Relaxed surfaces of Mn2NiTiO6 (R-3)

Miller indices refer to the conventional cell with roughly a = 5.0 Å, c = 27.9 Å. A slab's termination, or an adsorbate's site, needn't be the most stable one. Unless it was free, the lattice is the bulk crystal's, which may come from another functional.

A (0001) slab with OH added as an adsorbate (1 H, 8 Mn, 4 Ni, 25 O and 4 Ti atoms, net moment 1 μB), relaxed in r2SCAN+U with the first 11 atoms held:
42
Lattice="5.0242 0 0 -2.5121 4.3511 0 0 0 32.5302" pbc="T T F"
Mn -0.007 2.895 6.545
O 3.466 0.209 6.964
O 0.954 1.231 6.963
O 3.094 2.897 6.96
Mn 2.506 4.346 7.957
Ti 2.508 1.447 8.141
O 1.532 0.055 9.129
O 4.199 1.301 9.129
O 1.787 2.987 9.132
Ni -0.005 2.899 10.078
Ni 2.507 4.349 10.622
O 0.804 1.606 11.547
O -1.527 2.845 11.549
O 0.71 4.246 11.545
Ti 2.506 1.448 12.427
Mn -0.006 2.9 12.781
O 1.892 0.045 13.726
O 4.034 1.618 13.723
O 1.599 2.689 13.723
Mn 5.019 0 14.612
Mn 2.508 1.449 15.421
O 0.613 1.402 16.309
O -1.609 3.109 16.312
O 0.981 4.183 16.312
Mn -0.003 2.899 17.255
Ti 5.021 0 17.606
O -0.715 1.557 18.489
O 1.513 2.957 18.487
O -0.813 4.188 18.486
Ni 2.508 1.45 19.391
Ni -0.007 2.901 19.974
O 3.344 0.178 20.881
O 0.974 1.355 20.876
O 3.195 2.815 20.892
Ti 2.509 4.345 21.902
Mn 2.494 1.441 22.046
O 1.604 0.121 23.014
O 4.103 1.316 23.032
O 1.722 2.885 22.992
Mn -0.033 2.873 23.786
O -0.868 2.903 25.374
H 3.573 2.157 25.554

A (0001) slab with O added as an adsorbate (8 Mn, 4 Ni, 25 O and 4 Ti atoms, net moment 4 μB), relaxed in r2SCAN+U with the first 11 atoms held:
41
Lattice="5.0242 0 0 -2.5121 4.3511 0 0 0 32.5302" pbc="T T F"
Mn -0.007 2.895 6.545
O 3.466 0.209 6.964
O 0.954 1.231 6.963
O 3.094 2.897 6.96
Mn 2.506 4.346 7.957
Ti 2.508 1.447 8.141
O 1.532 0.055 9.129
O 4.199 1.301 9.129
O 1.787 2.987 9.132
Ni -0.005 2.899 10.078
Ni 2.507 4.349 10.622
O 0.805 1.61 11.547
O 0.712 4.249 11.548
O -1.524 2.847 11.55
Ti 2.504 1.45 12.429
Mn -0.005 2.905 12.784
O 1.892 0.05 13.726
O 4.034 1.622 13.729
O 1.601 2.694 13.728
Mn -0.005 0.01 14.617
Mn 2.518 1.47 15.424
O 0.621 1.43 16.315
O -1.602 3.139 16.311
O 0.992 4.209 16.312
Mn 0.004 2.928 17.256
Ti 0.008 0.032 17.61
O -0.723 1.583 18.487
O 1.521 2.984 18.494
O -0.798 4.222 18.487
Ni 2.508 1.476 19.43
Ni 0.001 2.924 19.96
O 0.935 1.347 20.839
O 3.374 0.191 20.945
O 3.218 2.87 20.855
Ti 0.07 0.009 21.778
Mn 2.564 1.433 22.167
O -0.649 1.417 23.11
O 1.72 2.892 23.056
O -0.817 4.211 23.063
Mn 0.081 2.864 23.786
O 0.088 2.896 25.338

A (0001) slab with O added as an adsorbate (8 Mn, 4 Ni, 25 O and 4 Ti atoms), relaxed in r2SCAN+U with the first 11 atoms held:
41
Lattice="5.0242 0 0 -2.5121 4.3511 0 0 0 32.5302" pbc="T T F"
Mn -0.007 2.895 6.545
O 3.466 0.209 6.964
O 0.954 1.231 6.963
O 3.094 2.897 6.96
Mn 2.506 4.346 7.957
Ti 2.508 1.447 8.141
O 1.532 0.055 9.129
O 4.199 1.301 9.129
O 1.787 2.987 9.132
Ni -0.005 2.899 10.078
Ni 2.507 4.349 10.622
O 0.803 1.606 11.547
O -1.528 2.845 11.548
O 0.709 4.245 11.545
Ti 2.505 1.449 12.426
Mn -0.007 2.9 12.78
O 1.889 0.045 13.725
O 4.031 1.618 13.722
O 1.597 2.688 13.723
Mn 5.016 0.001 14.609
Mn 2.503 1.452 15.416
O 0.606 1.408 16.301
O -1.616 3.116 16.303
O 0.976 4.187 16.304
Mn -0.01 2.905 17.247
Ti 5.016 0.006 17.599
O -0.724 1.561 18.483
O 1.507 2.962 18.478
O -0.819 4.196 18.477
Ni 2.494 1.461 19.393
Ni -0.006 2.896 19.96
O 3.329 0.179 20.87
O 0.999 1.38 20.903
O 3.216 2.849 20.868
Ti 4.931 0.03 21.854
Mn 2.543 1.525 22.061
O 1.627 0.163 23.029
O 4.125 1.321 23.022
O 1.885 2.933 23.034
Mn 0.098 2.791 23.971
O 1.642 0.165 24.476

A (0001) slab with O added as an adsorbate (8 Mn, 4 Ni, 25 O and 4 Ti atoms, net moment 2 μB), relaxed in r2SCAN+U with the first 11 atoms held:
41
Lattice="5.0242 0 0 -2.5121 4.3511 0 0 0 32.5302" pbc="T T F"
Mn -0.007 2.895 6.545
O 3.466 0.209 6.964
O 0.954 1.231 6.963
O 3.094 2.897 6.96
Mn 2.506 4.346 7.957
Ti 2.508 1.447 8.141
O 1.532 0.055 9.129
O 4.199 1.301 9.129
O 1.787 2.987 9.132
Ni -0.005 2.899 10.078
Ni 2.507 4.349 10.622
O 0.804 1.608 11.547
O -1.527 2.846 11.549
O 0.71 4.247 11.545
Ti 2.505 1.449 12.426
Mn -0.006 2.902 12.782
O 1.889 0.047 13.725
O 4.033 1.62 13.724
O 1.599 2.69 13.726
Mn 5.017 0.003 14.614
Mn 2.504 1.459 15.415
O 0.61 1.414 16.306
O -1.616 3.121 16.306
O 0.976 4.196 16.308
Mn -0.009 2.911 17.251
Ti 5.015 0.013 17.602
O -0.72 1.569 18.485
O 1.507 2.97 18.482
O -0.819 4.199 18.483
Ni 2.501 1.463 19.386
Ni -0.009 2.913 19.972
O 3.346 0.193 20.877
O 0.98 1.371 20.878
O 3.181 2.834 20.872
Ti 5 0.008 21.9
Mn 2.495 1.475 22.041
O 1.627 0.096 22.999
O 4.127 1.407 22.997
O 1.773 2.918 22.991
Mn -0.038 2.925 23.789
O 0.399 2.922 25.342

A (0001) slab with O2H added as an adsorbate (1 H, 8 Mn, 4 Ni, 26 O and 4 Ti atoms, net moment 1 μB), relaxed in r2SCAN+U with the first 11 atoms held:
43
Lattice="5.0242 0 0 -2.5121 4.3511 0 0 0 32.5302" pbc="T T F"
Mn -0.007 2.895 6.545
O 3.466 0.209 6.964
O 0.954 1.231 6.963
O 3.094 2.897 6.96
Mn 2.506 4.346 7.957
Ti 2.508 1.447 8.141
O 1.532 0.055 9.129
O 4.199 1.301 9.129
O 1.787 2.987 9.132
Ni -0.005 2.899 10.078
Ni 2.507 4.349 10.622
O 0.71 4.248 11.547
O 0.805 1.61 11.55
O -1.524 2.847 11.55
Ti 2.507 1.452 12.424
Mn -0.004 2.905 12.782
O 1.894 0.052 13.728
O 4.036 1.623 13.726
O 1.603 2.696 13.725
Mn 0 0.011 14.621
Mn 2.513 1.467 15.421
O 0.622 1.426 16.317
O -1.604 3.131 16.318
O 0.988 4.208 16.318
Mn 0.005 2.923 17.263
Ti 0.006 0.023 17.614
O -0.705 1.582 18.498
O 1.522 2.982 18.494
O -0.805 4.214 18.497
Ni 2.518 1.479 19.402
Ni 0.006 2.925 19.982
O 3.371 0.198 20.885
O 0.995 1.39 20.901
O 3.209 2.836 20.898
Ti 0.007 0.048 21.914
Mn 2.54 1.472 22.057
O 1.669 0.098 23.006
O 4.123 1.342 23.039
O 1.822 2.923 23.04
Mn 0.074 2.973 23.823
O 0.503 2.167 25.454
H 3.636 2.021 25.71
O -0.764 2.767 25.749

A (0001) slab with O2H added as an adsorbate (1 H, 8 Mn, 4 Ni, 26 O and 4 Ti atoms, net moment 1 μB), relaxed in r2SCAN+U with the first 11 atoms held:
43
Lattice="5.0242 0 0 -2.5121 4.3511 0 0 0 32.5302" pbc="T T F"
Mn -0.007 2.895 6.545
O 3.466 0.209 6.964
O 0.954 1.231 6.963
O 3.094 2.897 6.96
Mn 2.506 4.346 7.957
Ti 2.508 1.447 8.141
O 1.532 0.055 9.129
O 4.199 1.301 9.129
O 1.787 2.987 9.132
Ni -0.005 2.899 10.078
Ni 2.507 4.349 10.622
O 0.804 1.606 11.548
O -1.527 2.845 11.549
O 0.71 4.245 11.545
Ti 2.506 1.448 12.426
Mn -0.006 2.9 12.782
O 1.891 0.046 13.727
O 4.034 1.618 13.724
O 1.6 2.689 13.724
Mn 5.019 0.001 14.613
Mn 2.506 1.453 15.415
O 0.612 1.409 16.305
O -1.613 3.115 16.307
O 0.979 4.19 16.307
Mn -0.005 2.906 17.25
Ti 5.019 0.007 17.602
O -0.717 1.563 18.486
O 1.511 2.963 18.481
O -0.814 4.195 18.482
Ni 2.504 1.458 19.388
Ni -0.004 2.907 19.969
O 3.348 0.177 20.887
O 0.987 1.375 20.885
O 3.191 2.835 20.868
Ti 5.002 0.007 21.896
Mn 2.506 1.481 22.043
O 1.606 0.14 23.031
O 4.128 1.408 22.993
O 1.841 2.912 23.028
Mn -0.069 2.951 23.798
H 1.675 2.219 25.398
O 0.5 3.717 25.4
O 0.731 2.324 25.626

A (0001) slab with O2H added as an adsorbate (1 H, 8 Mn, 4 Ni, 26 O and 4 Ti atoms, net moment 1 μB), relaxed in r2SCAN+U with the first 11 atoms held:
43
Lattice="5.0242 0 0 -2.5121 4.3511 0 0 0 32.5302" pbc="T T F"
Mn -0.007 2.895 6.545
O 3.466 0.209 6.964
O 0.954 1.231 6.963
O 3.094 2.897 6.96
Mn 2.506 4.346 7.957
Ti 2.508 1.447 8.141
O 1.532 0.055 9.129
O 4.199 1.301 9.129
O 1.787 2.987 9.132
Ni -0.005 2.899 10.078
Ni 2.507 4.349 10.622
O 0.804 1.606 11.547
O -1.528 2.845 11.549
O 0.709 4.245 11.545
Ti 2.506 1.448 12.426
Mn -0.007 2.9 12.782
O 1.889 0.046 13.727
O 4.033 1.617 13.724
O 1.6 2.69 13.725
Mn 5.017 0.001 14.613
Mn 2.503 1.453 15.415
O 0.608 1.409 16.304
O -1.615 3.115 16.306
O 0.976 4.189 16.307
Mn -0.009 2.905 17.25
Ti 5.015 0.006 17.601
O -0.72 1.563 18.485
O 1.508 2.962 18.48
O -0.819 4.193 18.483
Ni 2.501 1.455 19.388
Ni -0.005 2.907 19.971
O 3.348 0.183 20.883
O 0.981 1.372 20.886
O 3.187 2.826 20.87
Ti 2.489 4.337 21.89
Mn 2.493 1.471 22.05
O 1.624 0.096 23.001
O 4.116 1.381 23.016
O 1.808 2.911 23.012
Mn -0.085 2.892 23.814
O 0.159 2.233 25.556
O 0.502 3.624 25.692
H -0.302 4.026 26.069

A (0001) slab with O2H added as an adsorbate (1 H, 8 Mn, 4 Ni, 26 O and 4 Ti atoms, net moment 1 μB), relaxed in r2SCAN+U with the first 11 atoms held:
43
Lattice="5.0242 0 0 -2.5121 4.3511 0 0 0 32.5302" pbc="T T F"
Mn -0.007 2.895 6.545
O 3.466 0.209 6.964
O 0.954 1.231 6.963
O 3.094 2.897 6.96
Mn 2.506 4.346 7.957
Ti 2.508 1.447 8.141
O 1.532 0.055 9.129
O 4.199 1.301 9.129
O 1.787 2.987 9.132
Ni -0.005 2.899 10.078
Ni 2.507 4.349 10.622
O 0.804 1.606 11.548
O -1.527 2.845 11.55
O 0.71 4.245 11.546
Ti 2.506 1.448 12.428
Mn -0.006 2.9 12.782
O 1.892 0.045 13.728
O 4.034 1.618 13.726
O 1.599 2.689 13.726
Mn 5.019 0.001 14.616
Mn 2.506 1.453 15.418
O 0.609 1.409 16.307
O -1.611 3.115 16.309
O 0.979 4.186 16.309
Mn -0.005 2.904 17.254
Ti 5.019 0.005 17.605
O -0.719 1.56 18.489
O 1.514 2.96 18.485
O -0.816 4.197 18.487
Ni 2.508 1.457 19.406
Ni -0.009 2.907 19.965
O 3.342 0.151 20.893
O 0.979 1.393 20.899
O 3.207 2.811 20.89
Ti 0.027 0.024 21.872
Mn 2.532 1.434 22.068
O 1.588 0.168 23.022
O 4.096 1.26 23.029
O 1.938 2.886 23.134
Mn 0.009 2.891 23.75
H 2.525 2.946 24.47
O 2.774 2.996 25.502
O -0.937 2.933 25.618

A (0001) slab with O2H added as an adsorbate (1 H, 8 Mn, 4 Ni, 26 O and 4 Ti atoms, net moment 1 μB), relaxed in r2SCAN+U with the first 11 atoms held:
43
Lattice="5.0242 0 0 -2.5121 4.3511 0 0 0 32.5302" pbc="T T F"
Mn -0.007 2.895 6.545
O 3.466 0.209 6.964
O 0.954 1.231 6.963
O 3.094 2.897 6.96
Mn 2.506 4.346 7.957
Ti 2.508 1.447 8.141
O 1.532 0.055 9.129
O 4.199 1.301 9.129
O 1.787 2.987 9.132
Ni -0.005 2.899 10.078
Ni 2.507 4.349 10.622
O 0.804 1.606 11.547
O -1.527 2.845 11.549
O 0.71 4.245 11.545
Ti 2.506 1.448 12.426
Mn -0.006 2.9 12.782
O 1.891 0.045 13.726
O 4.034 1.617 13.723
O 1.6 2.689 13.724
Mn 5.019 0.001 14.612
Mn 2.506 1.452 15.415
O 0.612 1.406 16.304
O -1.612 3.113 16.306
O 0.979 4.188 16.307
Mn -0.005 2.903 17.25
Ti 5.02 0.004 17.601
O -0.716 1.56 18.485
O 1.512 2.961 18.48
O -0.814 4.193 18.482
Ni 2.505 1.455 19.387
Ni -0.002 2.905 19.968
O 3.349 0.176 20.885
O 0.989 1.373 20.884
O 3.191 2.831 20.866
Ti 5.003 0.003 21.894
Mn 2.506 1.478 22.042
O 1.609 0.133 23.026
O 4.132 1.407 22.991
O 1.836 2.91 23.024
Mn -0.065 2.946 23.799
O 0.473 3.713 25.414
H 1.595 2.17 25.545
O 0.638 2.313 25.667

A (0001) slab (8 Mn, 4 Ni, 24 O and 4 Ti atoms), relaxed in r2SCAN+U with the first 11 atoms held:
40
Lattice="5.0242 0 0 -2.5121 4.3511 0 0 0 32.5302" pbc="T T F"
Mn -0.007 2.895 6.545
O 3.466 0.209 6.964
O 0.954 1.231 6.963
O 3.094 2.897 6.96
Mn 2.506 4.346 7.957
Ti 2.508 1.447 8.141
O 1.532 0.055 9.129
O 4.199 1.301 9.129
O 1.787 2.987 9.132
Ni -0.005 2.899 10.078
Ni 2.507 4.349 10.622
O 0.804 1.606 11.548
O -1.527 2.845 11.549
O 0.71 4.246 11.545
Ti 2.506 1.449 12.426
Mn -0.006 2.9 12.782
O 1.89 0.046 13.726
O 4.033 1.618 13.724
O 1.6 2.689 13.724
Mn 5.019 0.001 14.612
Mn 2.506 1.453 15.418
O 0.61 1.408 16.303
O -1.612 3.116 16.305
O 0.979 4.187 16.305
Mn -0.005 2.905 17.247
Ti 5.019 0.006 17.603
O -0.722 1.56 18.484
O 1.515 2.96 18.481
O -0.815 4.201 18.481
Ni 2.506 1.457 19.409
Ni -0.007 2.907 19.951
O 3.325 0.152 20.901
O 0.968 1.401 20.9
O 3.225 2.819 20.897
Ti 5.016 0.008 21.89
Mn 2.505 1.46 22.072
O 1.545 0.225 23.068
O 4.058 1.247 23.065
O 1.918 2.91 23.069
Mn -0.005 2.912 23.486
